Relaxed surfaces of ScHf2N3 (P-3m1)

Miller indices refer to the conventional cell with roughly a = 3.2 Å, c = 7.8 Å. A slab's termination, or an adsorbate's site, needn't be the most stable one. Unless it was free, the lattice is the bulk crystal's, which may come from another functional.

A (10-12) slab (10 Hf, 15 N and 5 Sc atoms), relaxed in PBEsol:
30
Lattice="3.1732 0 0 0 9.5227 0 0 0 23.9912" pbc="T T F"
N 1.587 1.603 7.442
N 1.587 4.723 7.499
N 1.587 7.963 7.485
Hf 0 0.002 7.618
Hf 0 3.193 7.615
Sc 0 6.344 7.581
N 0 0 9.741
N 0 3.177 9.718
Hf 1.587 1.583 9.772
Sc 1.587 4.778 9.785
N 0 6.359 9.755
Hf 1.587 7.934 9.753
Hf 0 0.016 11.977
N 1.587 1.586 12
Sc 0 3.178 11.996
N 1.587 4.77 11.991
Hf 0 6.34 12.014
N 1.587 7.94 11.996
Sc 1.587 1.578 14.207
Hf 1.587 4.773 14.219
Hf 1.587 7.945 14.238
N 0 9.52 14.237
N 0 3.18 14.273
N 0 6.356 14.251
Sc 0 0.012 16.41
Hf 0 3.164 16.376
Hf 0 6.354 16.374
N 1.587 1.634 16.492
N 1.587 4.753 16.549
N 1.587 7.917 16.506

A (10-12) slab with Hf2N4 beyond the crystal's formula (22 Hf, 34 N and 10 Sc atoms), relaxed in PBEsol:
66
Lattice="3.1732 0 0 0 19.0454 0 0 0 26.2354" pbc="T T F"
N 1.587 1.7 7.499
N 1.587 4.723 7.523
N 1.587 7.845 7.535
Hf 0 0.032 7.58
Hf 0 3.232 7.649
Sc 0 6.324 7.605
Hf 0 9.488 7.583
N 1.587 10.78 7.592
N 1.587 17.798 7.593
Hf 1.587 11.263 9.588
Hf 1.587 17.336 9.605
N 0 3.181 9.744
N 0 9.543 9.705
N 0 19.037 9.699
Hf 1.587 1.614 9.813
Sc 1.587 4.778 9.816
N 0 6.349 9.761
Hf 1.587 7.886 9.772
N 0 12.727 9.782
Sc 1.587 14.287 9.847
N 0 15.851 9.795
N 1.587 11.095 11.933
N 1.587 17.453 11.917
N 1.587 1.578 12.008
Sc 0 3.174 11.997
Hf 0 6.351 12
N 1.587 7.96 12.002
Hf 0 9.555 11.959
Sc 0 12.696 12.029
N 1.587 14.295 11.999
Hf 0 15.879 12.035
Hf 0 19.037 11.983
N 1.587 4.771 12.058
N 0 -0.001 14.237
Sc 1.587 1.597 14.207
N 0 6.333 14.233
Hf 1.587 7.942 14.236
N 0 9.522 14.178
Sc 1.587 11.119 14.238
N 0 12.715 14.227
Hf 1.587 17.46 14.201
N 0 3.198 14.302
Hf 1.587 4.738 14.276
Hf 1.587 14.301 14.252
N 0 15.886 14.318
Sc 0 0.006 16.388
Sc 0 9.515 16.42
Hf 0 12.679 16.422
N 1.587 17.487 16.441
N 1.587 1.566 16.453
N 1.587 4.75 16.53
Hf 0 6.407 16.464
N 1.587 7.944 16.475
N 1.587 11.113 16.492
N 1.587 14.301 16.536
Hf 0 3.03 16.647
Hf 0 16.003 16.631
N 0 3.514 18.644
Sc 1.587 7.969 18.631
Hf 1.587 11.061 18.587
N 0 15.54 18.642
Hf 1.587 4.805 18.652
N 0 6.448 18.701
N 0 9.57 18.713
N 0 12.593 18.736
Hf 1.587 14.261 18.655

A (10-12) slab with Hf4N6 beyond the crystal's formula (20 Hf, 30 N and 8 Sc atoms), relaxed in PBEsol:
58
Lattice="6.3464 0 0 0 9.5227 0 0 0 23.9912" pbc="T T F"
N 1.619 1.592 7.484
N 4.728 1.592 7.484
Sc 0 6.311 7.548
Hf 0 0.021 7.605
Hf 0 3.176 7.635
Hf 3.173 3.31 7.59
N 1.496 4.615 7.558
N 4.85 4.615 7.558
N 1.506 8.081 7.568
N 4.841 8.081 7.568
Hf 3.173 9.457 7.588
N 0 0.004 9.696
N 0 3.16 9.725
N 3.173 3.195 9.68
N 0 6.358 9.698
Hf 1.62 7.886 9.715
Hf 4.726 7.886 9.715
N 3.173 9.506 9.688
Hf 1.605 1.593 9.788
Hf 4.742 1.593 9.788
Sc 1.613 4.808 9.755
Sc 4.734 4.808 9.755
N 3.173 6.379 9.881
Hf 0 0.022 11.945
Hf 3.173 0.005 11.964
N 1.583 1.587 12.009
N 4.763 1.587 12.009
Sc 0 3.174 11.992
Sc 3.173 3.183 11.999
N 1.59 4.769 11.982
N 4.757 4.769 11.982
Hf 3.173 6.335 12.047
Hf 0 6.351 12.028
N 1.587 7.94 11.996
N 4.76 7.94 11.996
N 0 9.5 14.11
Sc 1.561 1.548 14.236
Sc 4.786 1.548 14.236
Hf 1.569 4.764 14.203
Hf 4.778 4.764 14.203
N 0 3.162 14.312
N 3.173 3.196 14.266
N 0 6.373 14.303
N 3.173 6.353 14.295
Hf 1.553 7.993 14.276
Hf 4.794 7.993 14.276
N 3.173 9.521 14.293
Sc 3.173 0.046 16.443
N 1.677 1.742 16.433
N 4.669 1.742 16.433
Hf 0 3.046 16.402
Hf 3.173 3.181 16.357
Hf 3.173 6.336 16.386
Hf 0 6.422 16.403
N 1.668 7.798 16.423
N 4.679 7.798 16.423
N 1.555 4.765 16.507
N 4.792 4.765 16.507

A (10-12) slab with N3Sc beyond the crystal's formula (18 Hf, 30 N and 10 Sc atoms), relaxed in PBEsol:
58
Lattice="6.3464 0 0 0 9.5227 0 0 0 23.9912" pbc="T T F"
N 1.619 4.72 7.522
N 4.728 4.72 7.522
N 1.489 1.701 7.571
N 4.858 1.701 7.571
Hf 3.173 3.115 7.606
Hf 0 3.214 7.635
Sc 0 6.319 7.574
Sc 3.173 6.412 7.553
N 1.455 7.852 7.595
N 4.891 7.852 7.595
Hf 0 9.482 7.576
Hf 1.62 1.544 9.747
Hf 4.726 1.544 9.747
N 0 3.166 9.718
N 3.173 3.153 9.691
N 0 6.351 9.743
N 3.173 6.369 9.711
Hf 1.623 7.96 9.691
Hf 4.723 7.96 9.691
N 0 9.522 9.667
Sc 1.602 4.774 9.786
Sc 4.744 4.774 9.786
N 3.173 9.517 9.853
Hf 0 6.348 11.936
N 1.591 1.579 11.993
N 4.755 1.579 11.993
Sc 0 3.194 11.997
Sc 3.173 3.163 11.994
N 1.582 4.778 11.998
N 4.764 4.778 11.998
Hf 3.173 6.359 12.01
N 1.587 7.94 11.996
N 4.76 7.94 11.996
Hf 0 9.52 11.981
Hf 3.173 0.008 12.055
N 0 6.362 14.138
N 3.173 0.005 14.248
Sc 1.571 1.583 14.205
Sc 4.775 1.583 14.205
Hf 1.553 4.813 14.244
Hf 4.793 4.813 14.244
N 0 3.204 14.3
N 3.173 3.191 14.273
N 3.173 6.357 14.324
Hf 1.55 7.919 14.3
Hf 4.797 7.919 14.3
N 0 9.51 14.281
Sc 3.173 0.037 16.417
Hf 3.173 3.142 16.357
Hf 0 3.242 16.386
N 1.684 4.656 16.42
N 4.662 4.656 16.42
Hf 3.173 6.397 16.416
N 1.718 8.027 16.397
N 4.628 8.027 16.397
Sc 0 9.467 16.438
N 1.554 1.637 16.469
N 4.792 1.637 16.469
